Relaxed structures from a DFT study of these cases:
- a 2-atom Sn cluster on TiN(111), with a full layer of NH in the places of the next N
- a single Sn adatom on TiN(111), with a full layer of NH in the places of the next N
- a 3-atom Sn cluster on TiN(111), with a full layer of NH in the places of the next N
- a 4-atom Sn cluster on TiN(111), with a full layer of NH in the places of the next N

They can include metastable forms and reference structures, such as a clean host or a free molecule. Learned potentials proposed many of the starting structures, and made any amorphous part.

A slab (H12N48O12Sn2Ti48), relaxed in PBEsol with the first 48 atoms held:
122
Lattice="10.3475 0 0 -5.1737 8.9612 0 0 0 28.9" pbc="T T F"
O 1.725 0 2
O 6.898 0 2
O -0.862 1.494 2
O 4.311 1.494 2
O 1.725 2.987 2
O 6.898 2.987 2
O -0.862 4.481 2
O 4.311 4.481 2
O -3.449 5.974 2
O 1.725 5.974 2
O -0.862 7.468 2
O 4.311 7.468 2
Ti 3.449 0 2.95
Ti 8.623 0 2.95
Ti 0.862 1.494 2.95
Ti 6.036 1.494 2.95
Ti -1.725 2.987 2.95
Ti 3.449 2.987 2.95
Ti 0.862 4.481 2.95
Ti 6.036 4.481 2.95
Ti -1.725 5.974 2.95
Ti 3.449 5.974 2.95
Ti -4.312 7.468 2.95
Ti 0.862 7.468 2.95
N 0 0 4.17
N 5.174 0 4.17
N 2.587 1.494 4.17
N 7.761 1.494 4.17
N 0 2.987 4.17
N 5.174 2.987 4.17
N -2.587 4.481 4.17
N 2.587 4.481 4.17
N 0 5.974 4.17
N 5.174 5.974 4.17
N -2.587 7.468 4.17
N 2.587 7.468 4.17
Ti 1.725 0 5.389
Ti 6.898 0 5.389
Ti -0.862 1.494 5.389
Ti 4.311 1.494 5.389
Ti 1.725 2.987 5.389
Ti 6.898 2.987 5.389
Ti -0.862 4.481 5.389
Ti 4.311 4.481 5.389
Ti -3.449 5.974 5.389
Ti 1.725 5.974 5.389
Ti -0.862 7.468 5.389
Ti 4.311 7.468 5.389
N 3.449 0.005 6.597
N 0.864 1.498 6.607
N 6.04 1.49 6.598
N 3.458 2.987 6.598
N 8.621 2.987 6.61
N 0.864 4.477 6.607
N 6.04 4.485 6.598
N -1.729 5.981 6.602
N 3.449 5.969 6.597
N -4.316 7.476 6.597
N 0.858 7.46 6.597
N 3.445 8.955 6.601
Ti 10.33 0.015 7.828
Ti 2.602 1.508 7.826
Ti 7.768 1.477 7.837
Ti 5.199 2.987 7.812
Ti -2.579 4.497 7.837
Ti 2.602 4.466 7.826
Ti -0.017 5.96 7.827
Ti 5.173 5.987 7.813
Ti 2.576 7.445 7.819
Ti -2.598 7.49 7.82
Ti 0 8.949 7.813
Ti -0.008 2.987 7.851
N 1.718 0.006 9.017
N 4.318 1.497 9.018
N 1.721 2.987 9.032
N 6.919 2.987 9.028
N 4.318 4.477 9.018
N -3.449 5.979 9.016
N 1.718 5.968 9.017
N -0.87 7.469 9.017
N 4.304 7.467 9.017
N 1.724 8.957 9.016
N 9.482 1.49 9.05
N -0.865 4.485 9.05
Ti 0.907 1.446 10.176
Ti 5.979 1.493 10.184
Ti 3.44 2.987 10.245
Ti 8.585 2.987 10.179
Ti 0.907 4.529 10.176
Ti 5.979 4.482 10.184
Ti -1.748 6.024 10.212
Ti 3.449 5.978 10.23
Ti 6.051 7.415 10.183
Ti 0.877 7.521 10.183
Ti 3.426 8.912 10.212
Ti -1.725 8.958 10.229
N 5.177 0.006 11.326
N 2.572 1.501 11.336
N 5.195 2.987 11.332
N 2.572 4.473 11.336
N 5.177 5.968 11.326
N -2.607 7.48 11.334
N 2.567 7.455 11.335
N -0.009 0.031 11.442
N -0.009 5.943 11.442
N 7.827 1.503 11.457
N -2.521 4.472 11.457
N -0.003 2.987 11.655
H 0.981 2.988 12.001
H 7.026 1.576 12.111
H 7.026 4.399 12.111
H 0.464 6.596 12.095
H -4.71 8.34 12.095
H 5.14 0.028 12.349
H 5.054 2.987 12.347
H 5.14 5.947 12.349
H 2.629 1.395 12.355
H 2.629 4.581 12.354
H -2.558 7.458 12.359
H 2.615 7.479 12.359
Sn 9.431 1.326 12.888
Sn -0.917 4.648 12.887

A slab (H12N48O12Sn2Ti48, net moment 2 μB), relaxed in RPBE with the first 48 atoms held:
122
Lattice="10.3475 0 0 -5.1737 8.9612 0 0 0 28.9" pbc="T T F"
O 1.725 0 2
O 6.898 0 2
O -0.862 1.494 2
O 4.311 1.494 2
O 1.725 2.987 2
O 6.898 2.987 2
O -0.862 4.481 2
O 4.311 4.481 2
O -3.449 5.974 2
O 1.725 5.974 2
O -0.862 7.468 2
O 4.311 7.468 2
Ti 3.449 0 2.95
Ti 8.623 0 2.95
Ti 0.862 1.494 2.95
Ti 6.036 1.494 2.95
Ti -1.725 2.987 2.95
Ti 3.449 2.987 2.95
Ti 0.862 4.481 2.95
Ti 6.036 4.481 2.95
Ti -1.725 5.974 2.95
Ti 3.449 5.974 2.95
Ti -4.312 7.468 2.95
Ti 0.862 7.468 2.95
N 0 0 4.17
N 5.174 0 4.17
N 2.587 1.494 4.17
N 7.761 1.494 4.17
N 0 2.987 4.17
N 5.174 2.987 4.17
N -2.587 4.481 4.17
N 2.587 4.481 4.17
N 0 5.974 4.17
N 5.174 5.974 4.17
N -2.587 7.468 4.17
N 2.587 7.468 4.17
Ti 1.725 0 5.389
Ti 6.898 0 5.389
Ti -0.862 1.494 5.389
Ti 4.311 1.494 5.389
Ti 1.725 2.987 5.389
Ti 6.898 2.987 5.389
Ti -0.862 4.481 5.389
Ti 4.311 4.481 5.389
Ti -3.449 5.974 5.389
Ti 1.725 5.974 5.389
Ti -0.862 7.468 5.389
Ti 4.311 7.468 5.389
N 3.444 0.004 6.638
N 0.859 1.499 6.641
N 6.035 1.488 6.638
N 3.455 2.99 6.638
N 8.621 2.985 6.646
N 0.865 4.481 6.646
N 6.042 4.481 6.641
N -1.726 5.977 6.646
N 3.455 5.972 6.638
N -4.312 7.474 6.638
N 0.859 7.462 6.641
N 3.444 8.958 6.638
Ti 10.333 0.01 7.881
Ti 2.585 1.511 7.881
Ti 7.753 1.48 7.895
Ti -0.007 2.999 7.903
Ti 5.19 2.98 7.881
Ti -2.573 4.481 7.902
Ti 2.603 4.481 7.895
Ti -0.007 5.962 7.902
Ti 5.19 5.982 7.881
Ti -2.595 7.482 7.894
Ti 2.585 7.45 7.881
Ti -0.015 8.951 7.881
N 1.719 0.01 9.118
N 4.311 1.494 9.119
N 9.48 1.497 9.125
N 1.724 2.993 9.125
N 6.904 2.984 9.125
N 4.322 4.481 9.118
N -3.444 5.977 9.124
N 1.724 5.968 9.124
N -0.867 7.465 9.124
N 4.311 7.468 9.119
N 1.719 8.952 9.118
N -0.862 4.481 9.161
Ti 0.886 1.452 10.316
Ti 5.988 4.481 10.316
Ti -1.749 6.018 10.35
Ti 0.886 7.509 10.316
Ti 3.458 0.001 10.371
Ti 8.631 -0.001 10.371
Ti 6.031 1.501 10.371
Ti 8.597 2.943 10.351
Ti 3.445 2.98 10.372
Ti 0.913 4.481 10.35
Ti 3.446 5.982 10.371
Ti 6.032 7.46 10.371
N 0.003 0.008 11.474
N 2.578 1.496 11.474
N 7.753 1.48 11.478
N 5.179 2.994 11.474
N 2.602 4.481 11.478
N 5.18 5.968 11.474
N -2.594 7.481 11.478
N 2.579 7.466 11.474
N 0.002 8.953 11.474
N -0.027 3.033 11.629
N -2.535 4.481 11.628
N -0.026 5.93 11.627
H 0.363 2.363 12.304
H 7.038 4.485 12.304
H 0.359 6.601 12.304
H 5.195 0.041 12.494
H 2.614 1.452 12.494
H 7.748 1.472 12.499
H 5.126 2.985 12.494
H 2.609 4.482 12.499
H 5.126 5.977 12.494
H -2.596 7.485 12.499
H 2.612 7.506 12.494
H 5.197 8.917 12.494
Sn -0.863 4.482 13.022
Sn -0.856 4.582 15.903

A slab (H12N48O12Sn2Ti48, net moment 2 μB), relaxed in PBEsol with the first 48 atoms held:
122
Lattice="10.3475 0 0 -5.1737 8.9612 0 0 0 28.9" pbc="T T F"
O 1.725 0 2
O 6.898 0 2
O -0.862 1.494 2
O 4.311 1.494 2
O 1.725 2.987 2
O 6.898 2.987 2
O -0.862 4.481 2
O 4.311 4.481 2
O -3.449 5.974 2
O 1.725 5.974 2
O -0.862 7.468 2
O 4.311 7.468 2
Ti 3.449 0 2.95
Ti 8.623 0 2.95
Ti 0.862 1.494 2.95
Ti 6.036 1.494 2.95
Ti -1.725 2.987 2.95
Ti 3.449 2.987 2.95
Ti 0.862 4.481 2.95
Ti 6.036 4.481 2.95
Ti -1.725 5.974 2.95
Ti 3.449 5.974 2.95
Ti -4.312 7.468 2.95
Ti 0.862 7.468 2.95
N 0 0 4.17
N 5.174 0 4.17
N 2.587 1.494 4.17
N 7.761 1.494 4.17
N 0 2.987 4.17
N 5.174 2.987 4.17
N -2.587 4.481 4.17
N 2.587 4.481 4.17
N 0 5.974 4.17
N 5.174 5.974 4.17
N -2.587 7.468 4.17
N 2.587 7.468 4.17
Ti 1.725 0 5.389
Ti 6.898 0 5.389
Ti -0.862 1.494 5.389
Ti 4.311 1.494 5.389
Ti 1.725 2.987 5.389
Ti 6.898 2.987 5.389
Ti -0.862 4.481 5.389
Ti 4.311 4.481 5.389
Ti -3.449 5.974 5.389
Ti 1.725 5.974 5.389
Ti -0.862 7.468 5.389
Ti 4.311 7.468 5.389
N 3.445 0.003 6.592
N 0.86 1.498 6.595
N 6.035 1.489 6.593
N 3.454 2.989 6.593
N 8.621 2.984 6.6
N 0.866 4.481 6.6
N 6.041 4.481 6.595
N -1.726 5.977 6.6
N 3.454 5.972 6.593
N -4.312 7.473 6.592
N 0.86 7.464 6.595
N 3.445 8.958 6.593
Ti 10.335 0.007 7.806
Ti 2.587 1.508 7.806
Ti 7.753 1.48 7.818
Ti -0.005 2.997 7.823
Ti 5.186 2.98 7.806
Ti -2.576 4.481 7.823
Ti 2.602 4.481 7.818
Ti -0.005 5.965 7.822
Ti 5.186 5.982 7.806
Ti -2.595 7.481 7.817
Ti 2.587 7.453 7.805
Ti -0.013 8.954 7.805
N 1.719 0.009 9.014
N 4.311 1.494 9.016
N 9.481 1.493 9.016
N 1.727 2.99 9.016
N 6.9 2.984 9.016
N -0.862 4.481 9.047
N 4.322 4.481 9.014
N -3.448 5.978 9.016
N 1.727 5.971 9.016
N -0.866 7.468 9.016
N 4.311 7.468 9.016
N 1.72 8.953 9.014
Ti 3.457 0.001 10.234
Ti 8.631 -0.001 10.235
Ti 0.886 1.453 10.181
Ti 6.031 1.5 10.235
Ti 8.595 2.94 10.201
Ti 3.445 2.98 10.235
Ti 0.916 4.481 10.2
Ti 5.989 4.481 10.181
Ti -1.751 6.021 10.2
Ti 3.446 5.982 10.234
Ti 0.885 7.508 10.181
Ti 6.032 7.461 10.235
N 0.004 0.01 11.314
N 2.576 1.496 11.314
N 7.756 1.485 11.316
N 5.181 2.995 11.314
N 2.596 4.481 11.316
N 5.181 5.966 11.314
N -2.591 7.476 11.316
N 2.577 7.466 11.314
N 0.003 8.951 11.314
N -0.026 3.031 11.442
N -2.537 4.481 11.44
N -0.024 5.933 11.438
H 0.364 2.364 12.131
H 7.04 4.486 12.131
H 0.358 6.599 12.132
H 5.198 0.041 12.336
H 2.613 1.448 12.336
H 7.758 1.49 12.341
H 5.124 2.988 12.336
H 2.587 4.483 12.341
H 5.123 5.974 12.336
H -2.584 7.466 12.341
H 2.61 7.509 12.336
H -5.147 8.916 12.336
Sn -0.862 4.484 12.786
Sn -0.856 4.616 15.592

A slab (H12N48O12Sn3Ti48, net moment 1.1 μB), relaxed in r2SCAN+rVV10 with the first 48 atoms held:
123
Lattice="10.3475 0 0 -5.1737 8.9612 0 0 0 28.9" pbc="T T F"
O 1.725 0 2
O 6.898 0 2
O -0.862 1.494 2
O 4.311 1.494 2
O 1.725 2.987 2
O 6.898 2.987 2
O -0.862 4.481 2
O 4.311 4.481 2
O -3.449 5.974 2
O 1.725 5.974 2
O -0.862 7.468 2
O 4.311 7.468 2
Ti 3.449 0 2.95
Ti 8.623 0 2.95
Ti 0.862 1.494 2.95
Ti 6.036 1.494 2.95
Ti -1.725 2.987 2.95
Ti 3.449 2.987 2.95
Ti 0.862 4.481 2.95
Ti 6.036 4.481 2.95
Ti -1.725 5.974 2.95
Ti 3.449 5.974 2.95
Ti -4.312 7.468 2.95
Ti 0.862 7.468 2.95
N 0 0 4.17
N 5.174 0 4.17
N 2.587 1.494 4.17
N 7.761 1.494 4.17
N 0 2.987 4.17
N 5.174 2.987 4.17
N -2.587 4.481 4.17
N 2.587 4.481 4.17
N 0 5.974 4.17
N 5.174 5.974 4.17
N -2.587 7.468 4.17
N 2.587 7.468 4.17
Ti 1.725 0 5.389
Ti 6.898 0 5.389
Ti -0.862 1.494 5.389
Ti 4.311 1.494 5.389
Ti 1.725 2.987 5.389
Ti 6.898 2.987 5.389
Ti -0.862 4.481 5.389
Ti 4.311 4.481 5.389
Ti -3.449 5.974 5.389
Ti 1.725 5.974 5.389
Ti -0.862 7.468 5.389
Ti 4.311 7.468 5.389
N 3.449 -0.001 6.606
N 8.624 0.002 6.605
N 0.863 1.494 6.606
N 6.037 1.494 6.606
N -1.724 2.988 6.606
N 3.45 2.986 6.606
N 0.862 4.481 6.604
N 6.035 4.481 6.606
N -1.726 5.974 6.606
N 3.449 5.975 6.605
N -4.312 7.468 6.606
N 0.863 7.468 6.604
Ti 0.001 0.003 7.821
Ti 5.174 0 7.816
Ti 2.588 1.491 7.821
Ti 7.763 1.496 7.82
Ti 0 2.987 7.817
Ti 5.176 2.986 7.82
Ti 2.587 4.48 7.815
Ti 7.758 4.481 7.821
Ti 0 5.975 7.814
Ti 5.173 5.975 7.817
Ti -2.59 7.469 7.821
Ti 2.588 7.47 7.816
N 1.725 0 9.049
N 6.897 0.002 9.041
N 4.31 1.495 9.046
N 9.484 1.492 9.047
N 1.723 2.985 9.04
N 6.899 2.988 9.049
N -0.864 4.478 9.041
N 4.314 4.481 9.042
N -3.447 5.974 9.047
N 1.725 5.975 9.036
N -0.863 7.471 9.041
N 4.314 7.467 9.043
Ti 3.45 0.004 10.29
Ti 0.86 1.494 10.287
Ti 6.033 1.495 10.284
Ti 3.446 2.994 10.283
Ti 8.623 2.984 10.289
Ti 0.862 4.483 10.278
Ti 6.038 4.483 10.291
Ti -1.717 5.974 10.282
Ti 3.447 5.973 10.282
Ti -4.307 7.466 10.289
Ti 0.861 7.464 10.281
Ti 3.447 8.956 10.286
N 5.174 0.001 11.341
N 2.587 1.499 11.346
N 7.759 1.489 11.347
N 0 2.989 11.343
N 5.171 2.989 11.347
N -2.584 4.482 11.345
N 2.587 4.48 11.329
N -0.001 5.974 11.328
N 5.174 5.974 11.344
N -2.582 7.467 11.348
N 2.586 7.468 11.332
N 5.172 8.96 11.345
H 2.583 1.531 12.363
H 7.746 1.462 12.363
H 0.014 3.011 12.363
H 5.147 3.001 12.363
H -2.56 4.497 12.362
H 2.557 4.494 12.357
H 0.03 5.95 12.358
H 5.146 5.988 12.365
H 2.552 7.434 12.357
H -2.537 7.451 12.364
H 5.16 8.945 12.362
H 0.021 8.951 12.363
Sn 0.915 4.595 14.695
Sn 3.33 5.99 14.74
Sn 0.73 7.379 14.719

A slab (H12N48O12Sn3Ti48, net moment 1.2 μB), relaxed in r2SCAN+rVV10 with the first 48 atoms held:
123
Lattice="10.3475 0 0 -5.1737 8.9612 0 0 0 28.9" pbc="T T F"
O 1.725 0 2
O 6.898 0 2
O -0.862 1.494 2
O 4.311 1.494 2
O 1.725 2.987 2
O 6.898 2.987 2
O -0.862 4.481 2
O 4.311 4.481 2
O -3.449 5.974 2
O 1.725 5.974 2
O -0.862 7.468 2
O 4.311 7.468 2
Ti 3.449 0 2.95
Ti 8.623 0 2.95
Ti 0.862 1.494 2.95
Ti 6.036 1.494 2.95
Ti -1.725 2.987 2.95
Ti 3.449 2.987 2.95
Ti 0.862 4.481 2.95
Ti 6.036 4.481 2.95
Ti -1.725 5.974 2.95
Ti 3.449 5.974 2.95
Ti -4.312 7.468 2.95
Ti 0.862 7.468 2.95
N 0 0 4.17
N 5.174 0 4.17
N 2.587 1.494 4.17
N 7.761 1.494 4.17
N 0 2.987 4.17
N 5.174 2.987 4.17
N -2.587 4.481 4.17
N 2.587 4.481 4.17
N 0 5.974 4.17
N 5.174 5.974 4.17
N -2.587 7.468 4.17
N 2.587 7.468 4.17
Ti 1.725 0 5.389
Ti 6.898 0 5.389
Ti -0.862 1.494 5.389
Ti 4.311 1.494 5.389
Ti 1.725 2.987 5.389
Ti 6.898 2.987 5.389
Ti -0.862 4.481 5.389
Ti 4.311 4.481 5.389
Ti -3.449 5.974 5.389
Ti 1.725 5.974 5.389
Ti -0.862 7.468 5.389
Ti 4.311 7.468 5.389
N 3.45 0.001 6.604
N 8.623 0 6.607
N 0.863 1.493 6.607
N 6.037 1.495 6.606
N -1.724 2.986 6.605
N 3.449 2.987 6.607
N 0.863 4.48 6.605
N 6.035 4.481 6.605
N -1.725 5.974 6.603
N 3.448 5.974 6.607
N 0.863 7.469 6.604
N 6.035 7.468 6.605
Ti 5.175 0.002 7.819
Ti 2.589 1.493 7.821
Ti 7.763 1.495 7.821
Ti 0.001 2.986 7.822
Ti 5.174 2.99 7.821
Ti -2.587 4.48 7.814
Ti 2.585 4.479 7.822
Ti 0.001 5.974 7.813
Ti 5.172 5.975 7.822
Ti -2.587 7.468 7.812
Ti 2.585 7.469 7.821
Ti 5.173 8.959 7.821
N 1.723 0.002 9.043
N 6.899 0.001 9.047
N 4.311 1.495 9.047
N 9.485 1.492 9.047
N 1.726 2.987 9.049
N 6.897 2.985 9.044
N -0.861 4.479 9.037
N 4.31 4.48 9.048
N 1.727 5.974 9.044
N 6.896 5.975 9.036
N -0.861 7.471 9.034
N 4.311 7.468 9.049
Ti 8.623 -0.001 10.292
Ti 0.859 1.5 10.29
Ti 6.032 1.488 10.289
Ti 3.449 2.987 10.292
Ti 8.619 2.991 10.283
Ti 0.859 4.487 10.287
Ti 6.041 4.48 10.284
Ti -1.724 5.975 10.261
Ti 3.457 5.975 10.29
Ti -4.305 7.468 10.286
Ti 0.86 7.463 10.282
Ti -1.728 8.957 10.28
N 0.002 0.001 11.348
N 2.586 1.492 11.346
N 7.759 1.494 11.347
N -0.004 2.992 11.344
N 5.174 2.987 11.348
N -2.586 4.482 11.328
N 2.586 4.483 11.348
N -0.003 5.976 11.328
N 5.179 5.973 11.344
N -2.584 7.466 11.328
N 2.585 7.467 11.347
N -0.004 8.956 11.342
H 2.596 1.453 12.362
H 7.766 1.52 12.363
H -0.024 3.002 12.365
H 5.196 3.005 12.364
H -2.547 4.543 12.35
H 2.563 4.493 12.364
H -0.055 5.992 12.355
H 5.203 5.963 12.365
H -2.535 7.433 12.354
H 2.549 7.454 12.363
H -5.151 8.943 12.364
H -0.018 8.932 12.363
Sn -0.83 4.556 14.78
Sn -3.371 6.038 14.777
Sn -0.896 7.346 14.761

A slab (H12N48O12Sn3Ti48, net moment 1.2 μB), relaxed in r2SCAN+rVV10 with the first 48 atoms held:
123
Lattice="10.3475 0 0 -5.1737 8.9612 0 0 0 28.9" pbc="T T F"
O 1.725 0 2
O 6.898 0 2
O -0.862 1.494 2
O 4.311 1.494 2
O 1.725 2.987 2
O 6.898 2.987 2
O -0.862 4.481 2
O 4.311 4.481 2
O -3.449 5.974 2
O 1.725 5.974 2
O -0.862 7.468 2
O 4.311 7.468 2
Ti 3.449 0 2.95
Ti 8.623 0 2.95
Ti 0.862 1.494 2.95
Ti 6.036 1.494 2.95
Ti -1.725 2.987 2.95
Ti 3.449 2.987 2.95
Ti 0.862 4.481 2.95
Ti 6.036 4.481 2.95
Ti -1.725 5.974 2.95
Ti 3.449 5.974 2.95
Ti -4.312 7.468 2.95
Ti 0.862 7.468 2.95
N 0 0 4.17
N 5.174 0 4.17
N 2.587 1.494 4.17
N 7.761 1.494 4.17
N 0 2.987 4.17
N 5.174 2.987 4.17
N -2.587 4.481 4.17
N 2.587 4.481 4.17
N 0 5.974 4.17
N 5.174 5.974 4.17
N -2.587 7.468 4.17
N 2.587 7.468 4.17
Ti 1.725 0 5.389
Ti 6.898 0 5.389
Ti -0.862 1.494 5.389
Ti 4.311 1.494 5.389
Ti 1.725 2.987 5.389
Ti 6.898 2.987 5.389
Ti -0.862 4.481 5.389
Ti 4.311 4.481 5.389
Ti -3.449 5.974 5.389
Ti 1.725 5.974 5.389
Ti -0.862 7.468 5.389
Ti 4.311 7.468 5.389
N 3.448 0 6.603
N 8.623 0.001 6.605
N 0.861 1.494 6.606
N 6.036 1.494 6.603
N -1.724 2.989 6.607
N 3.449 2.988 6.605
N 0.863 4.48 6.606
N 6.037 4.481 6.607
N -1.725 5.974 6.606
N 3.45 5.974 6.606
N -4.312 7.468 6.607
N 0.863 7.466 6.603
Ti 5.174 0 7.806
Ti 10.345 0.002 7.822
Ti 2.585 1.493 7.816
Ti 7.758 1.496 7.817
Ti 0 2.989 7.823
Ti 5.178 2.986 7.817
Ti -2.585 4.485 7.827
Ti 2.589 4.48 7.821
Ti 0.001 5.974 7.819
Ti 5.175 5.975 7.823
Ti -2.587 7.468 7.819
Ti 2.587 7.466 7.816
N 1.723 0 9.044
N 6.9 0.002 9.034
N -0.861 1.494 9.047
N 4.312 1.496 9.034
N 1.723 2.988 9.046
N 6.899 2.988 9.047
N 4.311 4.482 9.047
N 1.726 5.973 9.043
N -0.863 7.466 9.037
N 4.312 7.467 9.047
N -0.863 4.479 9.052
N 6.898 5.973 9.052
Ti 3.455 0.001 10.264
Ti 0.876 1.492 10.296
Ti 6.032 1.488 10.273
Ti 3.443 2.989 10.281
Ti 8.62 2.977 10.293
Ti 0.854 4.487 10.288
Ti 6.028 4.473 10.294
Ti -1.726 5.971 10.289
Ti 3.441 5.986 10.296
Ti -4.302 7.464 10.288
Ti 0.86 7.474 10.263
Ti 3.453 8.956 10.283
N 0.003 -0.001 11.346
N 5.175 0.003 11.324
N 2.592 1.495 11.334
N 7.758 1.486 11.345
N 0 2.986 11.348
N 5.168 2.981 11.344
N 2.585 4.483 11.346
N 7.759 4.478 11.348
N 0 5.98 11.344
N 5.173 5.973 11.348
N -2.582 7.47 11.345
N 2.585 7.473 11.334
H 5.178 0.006 12.352
H 7.709 1.427 12.36
H 2.692 1.468 12.357
H 5.135 2.908 12.36
H 0.017 2.98 12.364
H 2.59 4.472 12.362
H 7.76 4.48 12.364
H 0.023 6.045 12.36
H 5.157 5.984 12.364
H -2.535 7.518 12.36
H 2.503 7.534 12.357
H 5.165 8.959 12.362
Sn 3.962 0.821 14.75
Sn 1.264 8.23 14.751
Sn -0.354 8.402 17.002

A slab (H12N48O12Sn3Ti48, net moment 1.2 μB), relaxed in r2SCAN+rVV10 with the first 48 atoms held:
123
Lattice="10.3475 0 0 -5.1737 8.9612 0 0 0 28.9" pbc="T T F"
O 1.725 0 2
O 6.898 0 2
O -0.862 1.494 2
O 4.311 1.494 2
O 1.725 2.987 2
O 6.898 2.987 2
O -0.862 4.481 2
O 4.311 4.481 2
O -3.449 5.974 2
O 1.725 5.974 2
O -0.862 7.468 2
O 4.311 7.468 2
Ti 3.449 0 2.95
Ti 8.623 0 2.95
Ti 0.862 1.494 2.95
Ti 6.036 1.494 2.95
Ti -1.725 2.987 2.95
Ti 3.449 2.987 2.95
Ti 0.862 4.481 2.95
Ti 6.036 4.481 2.95
Ti -1.725 5.974 2.95
Ti 3.449 5.974 2.95
Ti -4.312 7.468 2.95
Ti 0.862 7.468 2.95
N 0 0 4.17
N 5.174 0 4.17
N 2.587 1.494 4.17
N 7.761 1.494 4.17
N 0 2.987 4.17
N 5.174 2.987 4.17
N -2.587 4.481 4.17
N 2.587 4.481 4.17
N 0 5.974 4.17
N 5.174 5.974 4.17
N -2.587 7.468 4.17
N 2.587 7.468 4.17
Ti 1.725 0 5.389
Ti 6.898 0 5.389
Ti -0.862 1.494 5.389
Ti 4.311 1.494 5.389
Ti 1.725 2.987 5.389
Ti 6.898 2.987 5.389
Ti -0.862 4.481 5.389
Ti 4.311 4.481 5.389
Ti -3.449 5.974 5.389
Ti 1.725 5.974 5.389
Ti -0.862 7.468 5.389
Ti 4.311 7.468 5.389
N 8.622 0 6.606
N 0.861 1.493 6.602
N 6.036 1.493 6.606
N 3.45 2.988 6.602
N 8.622 2.987 6.606
N 0.862 4.482 6.604
N 6.037 4.482 6.606
N -1.724 5.974 6.608
N 3.45 5.975 6.606
N -4.311 7.467 6.606
N 0.863 7.467 6.608
N -1.724 8.96 6.604
Ti 0.001 0.001 7.816
Ti 2.587 1.493 7.807
Ti 7.757 1.493 7.822
Ti -0.001 2.989 7.814
Ti 5.172 2.987 7.815
Ti 2.586 4.482 7.814
Ti 7.76 4.479 7.823
Ti 0.002 5.97 7.826
Ti 5.176 5.977 7.822
Ti -2.585 7.468 7.822
Ti 2.589 7.467 7.823
Ti -0.001 8.96 7.822
N 6.898 0.001 9.049
N 4.315 1.492 9.038
N 9.483 1.494 9.039
N 1.723 2.99 9.033
N 6.899 2.987 9.047
N 4.312 4.483 9.039
N -3.45 5.975 9.05
N -0.862 7.467 9.049
N 4.312 7.467 9.048
N -3.449 8.958 9.039
N -0.862 4.481 9.05
N 1.724 5.974 9.05
Ti 3.444 0.009 10.281
Ti 0.867 1.491 10.255
Ti 6.042 1.503 10.296
Ti -1.71 2.991 10.288
Ti 3.45 2.982 10.255
Ti 0.863 4.479 10.293
Ti 6.035 4.475 10.287
Ti -1.729 5.982 10.291
Ti 3.439 5.964 10.289
Ti 0.857 7.476 10.291
Ti 6.025 7.467 10.297
Ti 3.455 8.96 10.286
N 0 0.002 11.337
N 5.171 0.005 11.349
N 2.586 1.496 11.321
N 7.768 1.494 11.348
N 0.005 2.982 11.34
N 5.172 2.988 11.336
N -2.587 4.482 11.345
N 2.589 4.473 11.342
N -0.002 5.977 11.348
N 5.17 5.968 11.348
N -2.59 7.473 11.349
N 2.586 7.468 11.345
H 2.568 1.528 12.346
H 5.133 0.038 12.364
H 0.027 0.106 12.355
H 7.794 1.499 12.364
H 0.057 2.891 12.358
H 5.07 3.013 12.355
H 2.635 4.384 12.359
H 7.753 4.463 12.36
H 5.155 5.946 12.364
H 0.01 5.955 12.363
H -2.597 7.522 12.364
H 2.603 7.467 12.36
Sn 0.993 1.388 14.747
Sn 3.573 2.753 14.749
Sn 2.802 1.085 16.835
